Relaxed structures from a DFT study of CH2CHCHCHO adsorbed on Ir(211)

They can include metastable forms and reference structures, such as a clean host or a free molecule. Learned potentials proposed many of the starting structures, and made any amorphous part.

A slab (C4H5Ir72O), relaxed in rev-vdW-DF2 with the first 36 atoms held:
82
Lattice="10.5678 0 0 -2.1136 10.3543 0 0 0 25" pbc="T T F"
Ir 9.511 0.863 6
Ir 7.397 2.589 6
Ir 5.284 4.314 6
Ir 3.17 6.04 6
Ir 1.057 7.766 6
Ir -1.057 9.492 6
Ir 3.523 0 6.788
Ir 1.409 1.726 6.788
Ir -0.705 3.451 6.788
Ir 7.75 5.177 6.788
Ir 5.636 6.903 6.788
Ir 3.523 8.629 6.788
Ir 5.988 0.863 7.575
Ir 3.875 2.589 7.575
Ir 1.761 4.314 7.575
Ir -0.352 6.04 7.575
Ir 8.102 7.766 7.575
Ir 5.988 9.492 7.575
Ir 0 0 8.363
Ir 8.454 1.726 8.363
Ir 6.341 3.451 8.363
Ir 4.227 5.177 8.363
Ir 2.114 6.903 8.363
Ir 0 8.629 8.363
Ir 2.466 0.863 9.151
Ir 0.352 2.589 9.151
Ir 8.806 4.314 9.151
Ir 6.693 6.04 9.151
Ir 4.579 7.766 9.151
Ir 2.466 9.492 9.151
Ir 7.045 0 9.938
Ir 4.932 1.726 9.938
Ir 2.818 3.451 9.938
Ir 0.705 5.177 9.938
Ir -1.409 6.903 9.938
Ir 7.045 8.629 9.938
Ir 9.494 0.845 10.718
Ir 7.383 2.57 10.717
Ir 5.27 4.29 10.714
Ir 3.152 6.02 10.71
Ir 1.038 7.748 10.717
Ir -1.077 9.474 10.72
Ir 1.389 1.708 11.454
Ir 9.845 3.437 11.458
Ir 7.737 5.157 11.457
Ir 5.616 6.873 11.462
Ir 3.508 8.613 11.451
Ir 1.385 10.333 11.458
Ir 5.985 0.88 12.256
Ir 3.865 2.617 12.291
Ir 1.76 4.323 12.282
Ir -0.337 6.044 12.294
Ir 8.133 7.757 12.287
Ir 6.011 9.492 12.26
Ir 0.009 0.001 13.149
Ir 6.337 3.455 13.146
Ir 4.233 5.18 13.116
Ir 2.131 6.928 13.111
Ir 0.004 8.638 13.136
Ir 8.461 1.734 13.155
Ir 2.464 0.863 13.778
Ir 0.33 2.559 13.764
Ir 8.767 4.292 13.769
Ir 6.676 6.028 13.775
Ir 4.562 7.764 13.771
Ir 2.465 9.476 13.773
Ir 4.895 1.634 14.506
Ir 0.695 5.153 14.532
Ir 6.958 8.57 14.5
Ir 4.877 10.289 14.498
Ir 2.766 3.366 14.573
Ir 9.078 6.862 14.578
H 2.583 6.065 16.317
C 2.007 5.126 16.365
O 2.732 4.007 16.485
C -0.023 6.505 16.52
H 0.662 7.357 16.459
C 0.594 5.198 16.657
C 9.15 6.797 16.714
H 0.062 4.357 17.11
H 8.509 5.997 17.101
H 8.914 7.789 17.111

A slab (C4H5Ir72O), relaxed in rev-vdW-DF2 with the first 36 atoms held:
82
Lattice="10.5678 0 0 -2.1136 10.3543 0 0 0 25" pbc="T T F"
Ir 9.511 0.863 6
Ir 7.397 2.589 6
Ir 5.284 4.314 6
Ir 3.17 6.04 6
Ir 1.057 7.766 6
Ir -1.057 9.492 6
Ir 3.523 0 6.788
Ir 1.409 1.726 6.788
Ir -0.705 3.451 6.788
Ir 7.75 5.177 6.788
Ir 5.636 6.903 6.788
Ir 3.523 8.629 6.788
Ir 5.988 0.863 7.575
Ir 3.875 2.589 7.575
Ir 1.761 4.314 7.575
Ir -0.352 6.04 7.575
Ir 8.102 7.766 7.575
Ir 5.988 9.492 7.575
Ir 0 0 8.363
Ir 8.454 1.726 8.363
Ir 6.341 3.451 8.363
Ir 4.227 5.177 8.363
Ir 2.114 6.903 8.363
Ir 0 8.629 8.363
Ir 2.466 0.863 9.151
Ir 0.352 2.589 9.151
Ir 8.806 4.314 9.151
Ir 6.693 6.04 9.151
Ir 4.579 7.766 9.151
Ir 2.466 9.492 9.151
Ir 7.045 0 9.938
Ir 4.932 1.726 9.938
Ir 2.818 3.451 9.938
Ir 0.705 5.177 9.938
Ir -1.409 6.903 9.938
Ir 7.045 8.629 9.938
Ir 9.496 0.84 10.715
Ir 7.381 2.568 10.718
Ir 5.266 4.294 10.715
Ir 3.149 6.02 10.715
Ir 1.041 7.747 10.717
Ir -1.072 9.472 10.715
Ir 1.394 1.703 11.452
Ir 9.846 3.426 11.456
Ir 7.732 5.158 11.457
Ir 5.612 6.878 11.46
Ir 3.503 8.61 11.454
Ir 1.395 10.332 11.454
Ir 5.984 0.877 12.287
Ir 3.888 2.588 12.294
Ir 1.793 4.311 12.292
Ir -0.337 6.043 12.255
Ir 8.101 7.781 12.254
Ir 5.974 9.521 12.284
Ir 10.565 0.007 13.146
Ir 8.467 1.735 13.12
Ir 6.351 3.466 13.117
Ir 4.232 5.19 13.12
Ir 2.118 6.906 13.149
Ir -0.001 8.633 13.151
Ir 2.419 0.828 13.757
Ir 0.354 2.592 13.776
Ir 8.794 4.31 13.773
Ir 6.692 6.032 13.775
Ir 4.571 7.758 13.78
Ir 2.448 9.454 13.762
Ir 4.874 1.667 14.55
Ir 0.622 5.13 14.506
Ir 9.103 6.836 14.498
Ir 7.005 8.543 14.498
Ir 2.748 3.41 14.57
Ir 4.917 10.285 14.567
H 8.192 1.572 16.395
C 7.526 0.707 16.492
C 5.493 2.271 16.486
H 6.092 3.187 16.475
O 3.366 3.475 16.496
C 6.114 0.965 16.612
C 4.053 2.33 16.564
H 5.488 0.169 17.024
H 3.51 1.459 16.964
H 5.816 10.254 17.11

A slab (C4H5Ir72O), relaxed in rev-vdW-DF2 with the first 36 atoms held:
82
Lattice="10.5678 0 0 -2.1136 10.3543 0 0 0 25" pbc="T T F"
Ir 9.511 0.863 6
Ir 7.397 2.589 6
Ir 5.284 4.314 6
Ir 3.17 6.04 6
Ir 1.057 7.766 6
Ir -1.057 9.492 6
Ir 3.523 0 6.788
Ir 1.409 1.726 6.788
Ir -0.705 3.451 6.788
Ir 7.75 5.177 6.788
Ir 5.636 6.903 6.788
Ir 3.523 8.629 6.788
Ir 5.988 0.863 7.575
Ir 3.875 2.589 7.575
Ir 1.761 4.314 7.575
Ir -0.352 6.04 7.575
Ir 8.102 7.766 7.575
Ir 5.988 9.492 7.575
Ir 0 0 8.363
Ir 8.454 1.726 8.363
Ir 6.341 3.451 8.363
Ir 4.227 5.177 8.363
Ir 2.114 6.903 8.363
Ir 0 8.629 8.363
Ir 2.466 0.863 9.151
Ir 0.352 2.589 9.151
Ir 8.806 4.314 9.151
Ir 6.693 6.04 9.151
Ir 4.579 7.766 9.151
Ir 2.466 9.492 9.151
Ir 7.045 0 9.938
Ir 4.932 1.726 9.938
Ir 2.818 3.451 9.938
Ir 0.705 5.177 9.938
Ir -1.409 6.903 9.938
Ir 7.045 8.629 9.938
Ir 9.495 0.844 10.715
Ir 7.382 2.57 10.717
Ir 5.269 4.289 10.716
Ir 3.154 6.018 10.715
Ir 1.04 7.746 10.718
Ir -1.076 9.472 10.715
Ir 1.389 1.706 11.452
Ir 9.844 3.433 11.454
Ir 7.735 5.155 11.454
Ir 5.617 6.874 11.46
Ir 3.507 8.607 11.456
Ir 1.388 10.333 11.456
Ir 5.988 0.879 12.255
Ir 3.865 2.619 12.293
Ir 1.757 4.328 12.293
Ir -0.339 6.04 12.287
Ir 8.134 7.758 12.284
Ir 6.003 9.494 12.254
Ir 0.007 -0.001 13.146
Ir 6.342 3.457 13.149
Ir 4.238 5.184 13.121
Ir 2.126 6.917 13.117
Ir 0.007 8.644 13.12
Ir 8.458 1.726 13.151
Ir 2.469 0.866 13.776
Ir 0.328 2.536 13.757
Ir 8.773 4.289 13.762
Ir 6.686 6.03 13.781
Ir 4.571 7.764 13.775
Ir 2.463 9.479 13.773
Ir 4.901 1.636 14.506
Ir 0.658 5.11 14.547
Ir 6.969 8.573 14.498
Ir 4.877 10.286 14.498
Ir 2.79 3.375 14.571
Ir 9.094 6.876 14.568
H -0.101 8.354 16.389
O 2.714 3.993 16.498
C 1.115 5.844 16.484
H 1.895 6.612 16.473
C -0.817 7.531 16.491
C 1.455 4.444 16.563
C -0.288 6.197 16.611
H 0.708 3.74 16.963
H -0.945 5.427 17.025
H 8.879 7.769 17.107
